Relaxed structures: Ca2LuSbO6

One point defect at a time was put into Ca2LuSbO6: O vacancy; Ca vacancy. The perfect cell has 40 atoms. Its lattice was held, and the atoms relaxed.

Ca2LuSbO6 (R-3), relaxed in r2SCAN:
{"group": "R-3", "cell": {"a": 5.712, "c": 13.849}, "sites": [["Ca", "6c", 0, 0, 0.2668], ["Lu", "3a", 0, 0, 0], ["O", "18f", 0.0273, 0.6096, 0.2505], ["Sb", "3b", 0, 0, 0.5]]}

Ca2LuSbO6 (R-3), relaxed in r2SCAN+D3(BJ)-ATM:
{"group": "R-3", "cell": {"a": 5.7, "c": 13.803}, "sites": [["Ca", "6c", 0, 0, 0.266], ["Lu", "3a", 0, 0, 0], ["O", "18f", 0.0269, 0.6097, 0.2505], ["Sb", "3b", 0, 0, 0.5]]}

A neutral O vacancy in Ca2LuSbO6 (R-3), 40-atom cell, relaxed in r2SCAN:
39
Lattice="0 6.5953 4.6165 -5.7117 -3.2976 4.6165 5.7117 -3.2976 4.6165" pbc="T T T"
Lu -0.034 -0.03 0.093
O -1.066 2.03 3.286
O -1.269 -1.94 3.422
O 2.344 -0.147 3.477
Ca -0.01 -0.026 3.889
Lu -2.825 1.687 4.634
Lu 0.008 -3.32 4.68
Lu 2.709 1.637 4.681
Ca -2.887 -1.608 5.477
O -5.172 -1.452 5.629
O 4.215 0.374 5.614
O 3.809 -3.672 5.712
O 0.557 -1.556 5.73
O -1.578 0.26 5.68
O -2.27 3.476 5.724
O 1.268 5.215 5.742
O -1.844 -3.671 5.782
O 1.008 1.164 5.759
Ca 2.832 -1.52 5.964
Ca 0.004 3.223 6.097
Sb 2.846 4.94 6.923
Sb -0.081 -0.111 7.097
O -1.192 -5.338 7.922
O -4.027 -0.329 7.92
O 1.847 -0.314 7.852
O 5.191 1.612 7.934
O -0.572 1.741 7.883
O 1.733 3.637 7.913
O 2.289 -3.407 8.03
O -3.952 3.707 8.023
Ca 0.003 -3.375 8.337
Ca -2.853 1.658 8.341
Ca 2.863 1.65 8.355
O 1.053 -2.03 10.317
O -2.301 0.172 10.256
O 1.252 1.858 10.344
Ca -0.035 -0.029 10.736
Sb 0.032 -3.283 11.504
Sb 2.846 1.659 11.517

A neutral O vacancy in Ca2LuSbO6 (R-3), 40-atom cell, relaxed in PBEsol:
39
Lattice="0 6.5824 4.6177 -5.7005 -3.2912 4.6177 5.7005 -3.2912 4.6177" pbc="T T T"
Lu -0.035 -0.032 0.097
O -1.065 2.006 3.283
O -1.257 -1.933 3.429
O 2.327 -0.14 3.483
Ca -0.012 -0.031 3.91
Lu -2.818 1.686 4.641
Lu 0.009 -3.317 4.691
Lu 2.698 1.634 4.685
Ca -2.879 -1.603 5.46
O -5.149 -1.453 5.618
O 4.198 0.362 5.603
O 3.793 -3.65 5.7
O 0.568 -1.556 5.724
O -1.581 0.248 5.668
O -2.247 3.472 5.71
O 1.257 5.192 5.733
O -1.849 -3.653 5.772
O 0.999 1.174 5.756
Ca 2.826 -1.512 5.992
Ca 0.004 3.218 6.126
Sb 2.839 4.93 6.929
Sb -0.078 -0.107 7.101
O 1.869 -0.311 7.847
O -1.171 -5.324 7.921
O -3.998 -0.318 7.917
O 5.171 1.624 7.93
O -0.59 1.754 7.883
O 1.72 3.609 7.908
O 2.275 -3.393 8.033
O -3.948 3.688 8.027
Ca 0.005 -3.371 8.365
Ca 2.859 1.645 8.371
Ca -2.845 1.658 8.374
O -2.282 0.168 10.248
O 1.038 -2.015 10.296
O 1.243 1.835 10.33
Ca -0.038 -0.031 10.756
Sb 0.034 -3.277 11.508
Sb 2.841 1.655 11.518

A neutral O vacancy in Ca2LuSbO6 (R-3), 40-atom cell, relaxed in r2SCAN+D3(BJ)-ATM:
39
Lattice="0 6.5814 4.6009 -5.6997 -3.2907 4.6009 5.6997 -3.2907 4.6009" pbc="T T T"
Lu -0.034 -0.029 0.093
O -1.063 2.024 3.279
O -1.263 -1.934 3.411
O 2.337 -0.148 3.468
Ca -0.008 -0.025 3.875
Lu -2.818 1.682 4.618
Lu 0.006 -3.313 4.663
Lu 2.708 1.634 4.664
Ca -2.882 -1.604 5.464
O -5.16 -1.45 5.61
O 4.206 0.372 5.595
O 3.799 -3.66 5.692
O 0.553 -1.556 5.72
O -1.575 0.258 5.666
O 1.009 1.159 5.742
O -2.263 3.469 5.704
O 1.264 5.202 5.721
O -1.841 -3.66 5.763
Ca 2.824 -1.516 5.936
Ca 0.005 3.214 6.067
Sb 2.841 4.929 6.899
Sb -0.085 -0.115 7.081
O 1.84 -0.314 7.83
O -1.188 -5.325 7.896
O -4.016 -0.329 7.892
O 5.179 1.607 7.911
O -0.573 1.735 7.856
O 1.73 3.629 7.889
O 2.283 -3.399 8.005
O -3.944 3.698 7.996
Ca 0.002 -3.363 8.298
Ca 2.856 1.647 8.321
Ca -2.848 1.655 8.305
O -2.293 0.172 10.221
O 1.052 -2.023 10.284
O 1.247 1.854 10.309
Ca -0.033 -0.028 10.694
Sb 0.032 -3.276 11.465
Sb 2.841 1.656 11.478

A neutral Ca vacancy in Ca2LuSbO6 (R-3), 40-atom cell, spin-polarized, relaxed in r2SCAN:
{"group": "R3", "cell": {"a": 11.423, "c": 13.849}, "sites": [["Ca", "3a", 0, 0, 0.7299], ["Ca", "9b", 0.1674, 0.3358, 0.0622], ["Ca", "9b", 0.1676, 0.8304, 0.5702], ["Lu", "3a", 0, 0, 0.0075], ["Lu", "9b", 0.0043, 0.5016, 0.9966], ["O", "9b", 0.0041, 0.7059, 0.7587], ["O", "9b", 0.0353, 0.1656, 0.431], ["O", "9b", 0.0429, 0.3636, 0.9169], ["O", "9b", 0.0461, 0.8678, 0.9185], ["O", "9b", 0.1274, 0.6869, 0.9206], ["O", "9b", 0.1329, 0.4661, 0.4258], ["O", "9b", 0.1514, 0.1246, 0.5893], ["O", "9b", 0.1894, 0.0473, 0.0772], ["Sb", "3a", 0, 0, 0.5009], ["Sb", "9b", 0.0028, 0.4986, 0.4972]]}

A neutral Ca vacancy in Ca2LuSbO6 (R-3), 40-atom cell, spin-polarized, relaxed in PBEsol:
{"group": "R3", "cell": {"a": 11.401, "c": 13.853}, "sites": [["Ca", "3a", 0, 0, 0.7296], ["Ca", "9b", 0.1673, 0.3356, 0.0599], ["Ca", "9b", 0.1682, 0.8299, 0.568], ["Lu", "3a", 0, 0, 0.007], ["Lu", "9b", 0.0046, 0.5022, 0.996], ["O", "9b", 0.002, 0.7036, 0.7595], ["O", "9b", 0.0346, 0.1669, 0.4316], ["O", "9b", 0.042, 0.3627, 0.918], ["O", "9b", 0.0452, 0.868, 0.9187], ["O", "9b", 0.1278, 0.6865, 0.9214], ["O", "9b", 0.1344, 0.4661, 0.4266], ["O", "9b", 0.1511, 0.1262, 0.5907], ["O", "9b", 0.1892, 0.0464, 0.0764], ["Sb", "3a", 0, 0, 0.5013], ["Sb", "9b", 0.0023, 0.4989, 0.4974]]}

A neutral Ca vacancy in Ca2LuSbO6 (R-3), 40-atom cell, spin-polarized, relaxed in r2SCAN+D3(BJ)-ATM:
{"group": "R3", "cell": {"a": 11.399, "c": 13.803}, "sites": [["Ca", "3a", 0, 0, 0.7305], ["Ca", "9b", 0.1673, 0.3357, 0.0626], ["Ca", "9b", 0.1678, 0.8306, 0.571], ["Lu", "3a", 0, 0, 0.0072], ["Lu", "9b", 0.0046, 0.5018, 0.9967], ["O", "9b", 0.0041, 0.7055, 0.7585], ["O", "9b", 0.0351, 0.1657, 0.4311], ["O", "9b", 0.0429, 0.3637, 0.9169], ["O", "9b", 0.0459, 0.8677, 0.9183], ["O", "9b", 0.1282, 0.6864, 0.9202], ["O", "9b", 0.1329, 0.4662, 0.4255], ["O", "9b", 0.1516, 0.1249, 0.5896], ["O", "9b", 0.1896, 0.0473, 0.0766], ["Sb", "3a", 0, 0, 0.5011], ["Sb", "9b", 0.0026, 0.4986, 0.4972]]}
